Relaxed structures from a DFT study of B(OMe)3 adsorbed on bare Cu(111)

They can include metastable forms and reference structures, such as a clean host or a free molecule. Learned potentials proposed many of the starting structures, and made any amorphous part.

The free adsorbate (BC3H9O3), relaxed in r2SCAN+rVV10:
16
BC3H9O3
B 0 0 0
C 2.305 0.692 0.008
O 1.031 0.64 -0.623
H 2.975 1.234 -0.657
H 2.697 -0.311 0.182
H 2.245 1.212 0.966
C -1.417 0.557 -1.863
O -1.227 -0.056 -0.594
H -2.454 0.394 -2.15
H -0.759 0.116 -2.614
H -1.218 1.629 -1.814
C -0.887 -1.25 1.855
O 0.196 -0.584 1.217
H -0.517 -1.637 2.803
H -1.714 -0.562 2.042
H -1.254 -2.075 1.243

A slab (BC3Cu64H9O3), relaxed in r2SCAN+rVV10 with the first 32 atoms held:
80
Lattice="10.07 0 0 -5.035 8.7209 0 0 0 27" pbc="T T F"
Cu 0 1.454 5
Cu 2.518 1.454 5
Cu 5.035 1.454 5
Cu 7.553 1.454 5
Cu -1.259 3.634 5
Cu 1.259 3.634 5
Cu 3.776 3.634 5
Cu 6.294 3.634 5
Cu -2.518 5.814 5
Cu 0 5.814 5
Cu 2.518 5.814 5
Cu 5.035 5.814 5
Cu -3.776 7.994 5
Cu -1.259 7.994 5
Cu 1.259 7.994 5
Cu 3.776 7.994 5
Cu 1.259 0.727 7.056
Cu 3.776 0.727 7.056
Cu 6.294 0.727 7.056
Cu 8.811 0.727 7.056
Cu 0 2.907 7.056
Cu 2.518 2.907 7.056
Cu 5.035 2.907 7.056
Cu 7.553 2.907 7.056
Cu -1.259 5.087 7.056
Cu 1.259 5.087 7.056
Cu 3.776 5.087 7.056
Cu 6.294 5.087 7.056
Cu -2.518 7.267 7.056
Cu 0 7.267 7.056
Cu 2.518 7.267 7.056
Cu 5.035 7.267 7.056
Cu 2.479 0.019 9.092
Cu 4.996 0.021 9.094
Cu 7.516 0.022 9.094
Cu 10.035 0.022 9.093
Cu 1.221 2.205 9.101
Cu 3.739 2.201 9.093
Cu 6.256 2.202 9.095
Cu 8.775 2.201 9.094
Cu -0.036 4.384 9.108
Cu 2.478 4.383 9.107
Cu 4.998 4.384 9.093
Cu 7.515 4.383 9.093
Cu -1.294 6.561 9.1
Cu 1.222 6.56 9.107
Cu 3.737 6.561 9.1
Cu 6.255 6.564 9.092
Cu -0.049 1.478 11.128
Cu 2.472 1.474 11.118
Cu 4.989 1.481 11.124
Cu 7.504 1.483 11.125
Cu -1.314 3.656 11.117
Cu 1.21 3.655 11.145
Cu 3.738 3.658 11.117
Cu 6.245 3.66 11.125
Cu -2.573 5.844 11.117
Cu -0.053 5.848 11.145
Cu 2.477 5.844 11.144
Cu 4.992 5.842 11.127
Cu -3.823 8.022 11.13
Cu -1.309 8.025 11.127
Cu 1.209 8.032 11.116
Cu 3.735 8.027 11.117
H -1.059 3.798 13.595
H 3.509 3.824 13.595
H 1.202 7.775 13.595
H 2.815 2.259 14.087
O 1.474 3.793 14.069
B 1.216 5.135 14.055
H -2.075 5.188 14.054
O -0.076 5.584 14.06
O 2.25 6.029 14.069
H 2.911 7.956 14.065
C 2.806 3.332 14.278
C -1.144 4.662 14.265
C 1.988 7.415 14.271
H 3.12 3.531 15.305
H -1.144 4.306 15.298
H 1.673 7.595 15.301

A slab (BC3Cu64H9O3), relaxed in r2SCAN+rVV10 with the first 32 atoms held:
80
Lattice="10.07 0 0 -5.035 8.7209 0 0 0 27" pbc="T T F"
Cu 0 1.454 5
Cu 2.518 1.454 5
Cu 5.035 1.454 5
Cu 7.553 1.454 5
Cu -1.259 3.634 5
Cu 1.259 3.634 5
Cu 3.776 3.634 5
Cu 6.294 3.634 5
Cu -2.518 5.814 5
Cu 0 5.814 5
Cu 2.518 5.814 5
Cu 5.035 5.814 5
Cu -3.776 7.994 5
Cu -1.259 7.994 5
Cu 1.259 7.994 5
Cu 3.776 7.994 5
Cu 1.259 0.727 7.056
Cu 3.776 0.727 7.056
Cu 6.294 0.727 7.056
Cu 8.811 0.727 7.056
Cu 0 2.907 7.056
Cu 2.518 2.907 7.056
Cu 5.035 2.907 7.056
Cu 7.553 2.907 7.056
Cu -1.259 5.087 7.056
Cu 1.259 5.087 7.056
Cu 3.776 5.087 7.056
Cu 6.294 5.087 7.056
Cu -2.518 7.267 7.056
Cu 0 7.267 7.056
Cu 2.518 7.267 7.056
Cu 5.035 7.267 7.056
Cu 2.479 0.022 9.092
Cu 4.999 0.023 9.095
Cu 7.516 0.02 9.094
Cu 10.032 0.021 9.091
Cu 1.222 2.204 9.1
Cu 3.739 2.2 9.095
Cu 6.254 2.203 9.096
Cu 8.773 2.204 9.101
Cu -0.038 4.382 9.116
Cu 2.478 4.38 9.1
Cu 4.998 4.383 9.092
Cu 7.517 4.38 9.1
Cu -1.294 6.561 9.101
Cu 1.219 6.562 9.101
Cu 3.74 6.561 9.091
Cu 6.256 6.563 9.09
Cu -0.046 1.472 11.115
Cu 2.474 1.478 11.128
Cu 4.987 1.481 11.133
Cu 7.498 1.476 11.118
Cu -1.315 3.66 11.146
Cu 1.217 3.654 11.145
Cu 3.737 3.658 11.117
Cu 6.241 3.66 11.128
Cu -2.574 5.845 11.115
Cu -0.045 5.849 11.146
Cu 2.477 5.847 11.115
Cu 4.989 5.842 11.122
Cu -3.825 8.022 11.121
Cu -1.308 8.031 11.118
Cu 1.211 8.027 11.128
Cu 3.729 8.02 11.122
H -0.051 1.745 13.599
H -2.325 5.715 13.606
H 2.251 5.699 13.599
H 8.302 1.585 14.049
O 1.245 3.922 14.05
H 3.25 4.291 14.042
B -0.04 4.386 14.038
O -0.281 5.732 14.046
H -1.602 7.284 14.043
O -1.085 3.505 14.05
C -0.841 2.117 14.263
C 2.326 4.827 14.26
C -1.603 6.216 14.263
H -0.541 1.94 15.298
H 2.333 5.173 15.297
H -1.901 6.051 15.301

A slab (BC3Cu64H9O3), relaxed in r2SCAN+rVV10 with the first 32 atoms held:
80
Lattice="10.07 0 0 -5.035 8.7209 0 0 0 27" pbc="T T F"
Cu 0 1.454 5
Cu 2.518 1.454 5
Cu 5.035 1.454 5
Cu 7.553 1.454 5
Cu -1.259 3.634 5
Cu 1.259 3.634 5
Cu 3.776 3.634 5
Cu 6.294 3.634 5
Cu -2.518 5.814 5
Cu 0 5.814 5
Cu 2.518 5.814 5
Cu 5.035 5.814 5
Cu -3.776 7.994 5
Cu -1.259 7.994 5
Cu 1.259 7.994 5
Cu 3.776 7.994 5
Cu 1.259 0.727 7.056
Cu 3.776 0.727 7.056
Cu 6.294 0.727 7.056
Cu 8.811 0.727 7.056
Cu 0 2.907 7.056
Cu 2.518 2.907 7.056
Cu 5.035 2.907 7.056
Cu 7.553 2.907 7.056
Cu -1.259 5.087 7.056
Cu 1.259 5.087 7.056
Cu 3.776 5.087 7.056
Cu 6.294 5.087 7.056
Cu -2.518 7.267 7.056
Cu 0 7.267 7.056
Cu 2.518 7.267 7.056
Cu 5.035 7.267 7.056
Cu 2.482 0.014 9.133
Cu 4.987 0.017 9.111
Cu 7.516 0.026 9.083
Cu 10.042 0.019 9.11
Cu 1.22 2.202 9.094
Cu 3.738 2.202 9.093
Cu 6.261 2.202 9.089
Cu 8.775 2.201 9.092
Cu -0.038 4.379 9.09
Cu 2.48 4.381 9.097
Cu 5 4.378 9.093
Cu 7.517 4.377 9.087
Cu -1.295 6.575 9.11
Cu 1.223 6.561 9.088
Cu 3.738 6.562 9.092
Cu 6.256 6.572 9.107
Cu -0.053 1.491 11.124
Cu 2.467 1.508 11.114
Cu 5 1.5 11.104
Cu 7.508 1.482 11.127
Cu -1.305 3.659 11.129
Cu 1.209 3.664 11.134
Cu 3.729 3.664 11.133
Cu 6.25 3.66 11.133
Cu -2.566 5.816 11.097
Cu -0.036 5.827 11.11
Cu 2.467 5.839 11.129
Cu 4.977 5.827 11.108
Cu 1.232 8.019 11.104
Cu 3.716 8.022 11.112
Cu -3.84 8.019 11.184
Cu -1.293 8.024 11.197
O -1.397 8.063 13.418
O -3.697 7.841 13.649
H -0.601 5.503 13.838
H 5.157 6.15 13.792
H 0.584 7.545 13.804
H 4.348 7.737 13.843
B -2.456 7.336 13.939
H 5.196 0.544 13.955
C 5.22 7.173 14.175
C -0.179 8.248 14.151
O -2.349 6.237 14.723
H -1.523 4.379 14.846
C -1.186 5.411 14.758
H -0.356 8.116 15.22
H 5.266 7.151 15.265
H -0.566 5.665 15.62

A slab (BC3Cu64H9O3), relaxed in r2SCAN+rVV10 with the first 32 atoms held:
80
Lattice="10.07 0 0 -5.035 8.7209 0 0 0 27" pbc="T T F"
Cu 0 1.454 5
Cu 2.518 1.454 5
Cu 5.035 1.454 5
Cu 7.553 1.454 5
Cu -1.259 3.634 5
Cu 1.259 3.634 5
Cu 3.776 3.634 5
Cu 6.294 3.634 5
Cu -2.518 5.814 5
Cu 0 5.814 5
Cu 2.518 5.814 5
Cu 5.035 5.814 5
Cu -3.776 7.994 5
Cu -1.259 7.994 5
Cu 1.259 7.994 5
Cu 3.776 7.994 5
Cu 1.259 0.727 7.056
Cu 3.776 0.727 7.056
Cu 6.294 0.727 7.056
Cu 8.811 0.727 7.056
Cu 0 2.907 7.056
Cu 2.518 2.907 7.056
Cu 5.035 2.907 7.056
Cu 7.553 2.907 7.056
Cu -1.259 5.087 7.056
Cu 1.259 5.087 7.056
Cu 3.776 5.087 7.056
Cu 6.294 5.087 7.056
Cu -2.518 7.267 7.056
Cu 0 7.267 7.056
Cu 2.518 7.267 7.056
Cu 5.035 7.267 7.056
Cu 2.481 0.022 9.094
Cu 4.996 0.024 9.095
Cu 7.517 0.021 9.1
Cu 10.032 0.02 9.099
Cu 1.221 2.2 9.096
Cu 3.738 2.203 9.098
Cu 6.257 2.201 9.094
Cu 8.775 2.203 9.095
Cu -0.038 4.384 9.1
Cu 2.481 4.38 9.098
Cu 4.997 4.381 9.099
Cu 7.515 4.383 9.095
Cu -1.294 6.563 9.097
Cu 1.219 6.563 9.097
Cu 3.741 6.565 9.098
Cu 6.259 6.563 9.095
Cu -0.05 1.478 11.126
Cu 2.471 1.479 11.127
Cu 4.987 1.486 11.125
Cu 7.506 1.486 11.125
Cu -1.309 3.661 11.126
Cu 1.21 3.655 11.122
Cu 3.729 3.662 11.136
Cu 6.25 3.659 11.125
Cu -2.559 5.841 11.125
Cu -0.047 5.844 11.135
Cu 2.47 5.842 11.111
Cu 4.995 5.843 11.119
Cu -3.82 8.024 11.127
Cu -1.308 8.023 11.127
Cu 1.206 8.027 11.12
Cu 3.73 8.021 11.138
H 1.458 3.54 13.567
H 5.132 6.122 13.565
H 1.045 8.004 13.578
H 7.281 0.447 14.196
H -0.136 3.995 14.222
H 5.537 4.518 14.225
O 3.551 4.964 14.285
O 1.244 5.491 14.279
B 2.55 5.894 14.27
O 2.854 7.226 14.274
C 0.94 4.104 14.355
C 4.904 5.395 14.356
C 1.805 8.183 14.351
H 1.24 3.692 15.321
H 5.112 5.864 15.321
H 1.315 8.144 15.326

A slab (BC3Cu64H9O3), relaxed in rev-vdW-DF2 with the first 32 atoms held:
80
Lattice="10.204 0 0 -5.102 8.8369 0 0 0 27.3591" pbc="T T F"
Cu 0 1.473 5.066
Cu 2.551 1.473 5.066
Cu 5.102 1.473 5.066
Cu 7.653 1.473 5.066
Cu -1.276 3.682 5.066
Cu 1.276 3.682 5.066
Cu 3.826 3.682 5.066
Cu 6.378 3.682 5.066
Cu -2.551 5.891 5.066
Cu 0 5.891 5.066
Cu 2.551 5.891 5.066
Cu 5.102 5.891 5.066
Cu -3.826 8.1 5.066
Cu -1.276 8.1 5.066
Cu 1.276 8.1 5.066
Cu 3.826 8.1 5.066
Cu 1.276 0.737 7.15
Cu 3.826 0.737 7.15
Cu 6.378 0.737 7.15
Cu 8.928 0.737 7.15
Cu 0 2.946 7.15
Cu 2.551 2.946 7.15
Cu 5.102 2.946 7.15
Cu 7.653 2.946 7.15
Cu -1.276 5.155 7.15
Cu 1.276 5.155 7.15
Cu 3.826 5.155 7.15
Cu 6.378 5.155 7.15
Cu -2.551 7.364 7.15
Cu 0 7.364 7.15
Cu 2.552 7.364 7.15
Cu 5.102 7.364 7.15
Cu 2.516 0.017 9.213
Cu 5.066 0.019 9.213
Cu 7.619 0.019 9.213
Cu 10.172 0.019 9.214
Cu 1.241 2.23 9.218
Cu 3.792 2.228 9.212
Cu 6.343 2.228 9.214
Cu 8.895 2.227 9.214
Cu -0.033 4.439 9.222
Cu 2.515 4.438 9.221
Cu 5.068 4.439 9.213
Cu 7.618 4.438 9.213
Cu -1.308 6.646 9.218
Cu 1.242 6.646 9.222
Cu 3.791 6.646 9.219
Cu 6.342 6.648 9.213
Cu -0.042 1.493 11.278
Cu 2.51 1.491 11.269
Cu 5.061 1.496 11.274
Cu 7.61 1.497 11.275
Cu -1.323 3.701 11.265
Cu 1.232 3.702 11.286
Cu 3.791 3.703 11.266
Cu 6.334 3.705 11.274
Cu -2.598 5.916 11.269
Cu -0.045 5.918 11.286
Cu 2.513 5.914 11.286
Cu 5.062 5.915 11.278
Cu -3.868 8.123 11.279
Cu -1.319 8.126 11.278
Cu 1.232 8.13 11.266
Cu 3.788 8.126 11.269
H -1.069 3.81 13.813
H 3.53 3.846 13.822
H 1.207 7.814 13.813
O 1.516 3.815 14.418
H -2.095 5.141 14.443
B 1.218 5.156 14.412
O -0.093 5.568 14.42
O 2.23 6.086 14.427
H 2.887 2.295 14.456
H 2.858 8.033 14.481
C 2.87 3.385 14.58
C -1.143 4.61 14.572
C 1.92 7.472 14.586
H 3.246 3.654 15.58
H -1.105 4.149 15.572
H 1.479 7.662 15.577

A slab (BC3Cu64H9O3), relaxed in vdW-DF2 with the first 32 atoms held:
80
Lattice="10.6168 0 0 -5.3084 9.1944 0 0 0 28.4661" pbc="T T F"
Cu 0 1.533 5.271
Cu 2.655 1.533 5.271
Cu 5.308 1.533 5.271
Cu 7.963 1.533 5.271
Cu -1.327 3.831 5.271
Cu 1.327 3.831 5.271
Cu 3.981 3.831 5.271
Cu 6.636 3.831 5.271
Cu -2.655 6.13 5.271
Cu 0 6.13 5.271
Cu 2.655 6.13 5.271
Cu 5.308 6.13 5.271
Cu -3.981 8.428 5.271
Cu -1.327 8.428 5.271
Cu 1.327 8.428 5.271
Cu 3.981 8.428 5.271
Cu 1.327 0.766 7.439
Cu 3.981 0.766 7.439
Cu 6.636 0.766 7.439
Cu 9.289 0.766 7.439
Cu 0 3.065 7.439
Cu 2.655 3.065 7.439
Cu 5.308 3.065 7.439
Cu 7.963 3.065 7.439
Cu -1.327 5.363 7.439
Cu 1.327 5.363 7.439
Cu 3.981 5.363 7.439
Cu 6.636 5.363 7.439
Cu -2.655 7.662 7.439
Cu 0 7.662 7.439
Cu 2.655 7.662 7.439
Cu 5.308 7.662 7.439
Cu 2.631 0.012 9.587
Cu 5.284 0.014 9.586
Cu 7.941 0.014 9.586
Cu 10.596 0.014 9.587
Cu 1.304 2.312 9.59
Cu 3.959 2.311 9.586
Cu 6.613 2.312 9.587
Cu 9.268 2.311 9.586
Cu -0.022 4.612 9.59
Cu 2.631 4.611 9.59
Cu 5.287 4.612 9.586
Cu 7.94 4.612 9.586
Cu -1.35 6.91 9.589
Cu 1.305 6.909 9.59
Cu 3.959 6.909 9.589
Cu 6.613 6.911 9.587
Cu -0.022 1.545 11.744
Cu 2.633 1.544 11.74
Cu 5.286 1.546 11.743
Cu 7.94 1.547 11.743
Cu -1.352 3.841 11.732
Cu 1.305 3.842 11.744
Cu 3.965 3.844 11.731
Cu 6.614 3.845 11.743
Cu -2.679 6.144 11.74
Cu -0.024 6.146 11.744
Cu 2.635 6.144 11.743
Cu 5.288 6.144 11.744
Cu -4.003 8.442 11.746
Cu -1.351 8.443 11.745
Cu 1.302 8.447 11.731
Cu 3.961 8.444 11.738
H 3.69 4.118 14.539
H 1.267 8.069 14.549
H -0.928 4.003 14.557
O 1.699 4.068 15.226
H -1.977 5.274 15.239
B 1.348 5.403 15.221
O 0.016 5.766 15.22
O 2.328 6.375 15.216
H 2.898 8.347 15.214
H 3.121 2.588 15.258
C 3.094 3.673 15.34
C -1.024 4.758 15.342
C 1.975 7.78 15.329
H 3.499 3.987 16.303
H -0.966 4.269 16.316
H 1.532 7.981 16.306

The free adsorbate (BC3H9O3), relaxed in rev-vdW-DF2:
16
BC3H9O3
B 0 0 0
C 2.32 0.696 0.008
O 1.039 0.643 -0.623
H 2.991 1.248 -0.661
H 2.719 -0.315 0.176
H 2.261 1.215 0.977
C -1.426 0.56 -1.876
O -1.232 -0.055 -0.601
H -2.471 0.393 -2.163
H -0.762 0.116 -2.633
H -1.227 1.641 -1.827
C -0.894 -1.256 1.868
O 0.193 -0.588 1.224
H -0.518 -1.648 2.821
H -1.726 -0.563 2.06
H -1.267 -2.088 1.251

The free adsorbate (BC3H9O3), relaxed in vdW-DF2:
16
BC3H9O3
B 0 0.001 0
C 2.354 0.702 0.015
O 1.049 0.645 -0.621
H 2.999 1.279 -0.645
H 2.761 -0.302 0.146
H 2.287 1.19 0.988
C -1.439 0.569 -1.907
O -1.236 -0.052 -0.61
H -2.481 0.405 -2.173
H -0.79 0.116 -2.657
H -1.234 1.64 -1.858
C -0.914 -1.271 1.892
O 0.186 -0.591 1.232
H -0.529 -1.646 2.838
H -1.739 -0.581 2.076
H -1.273 -2.102 1.283
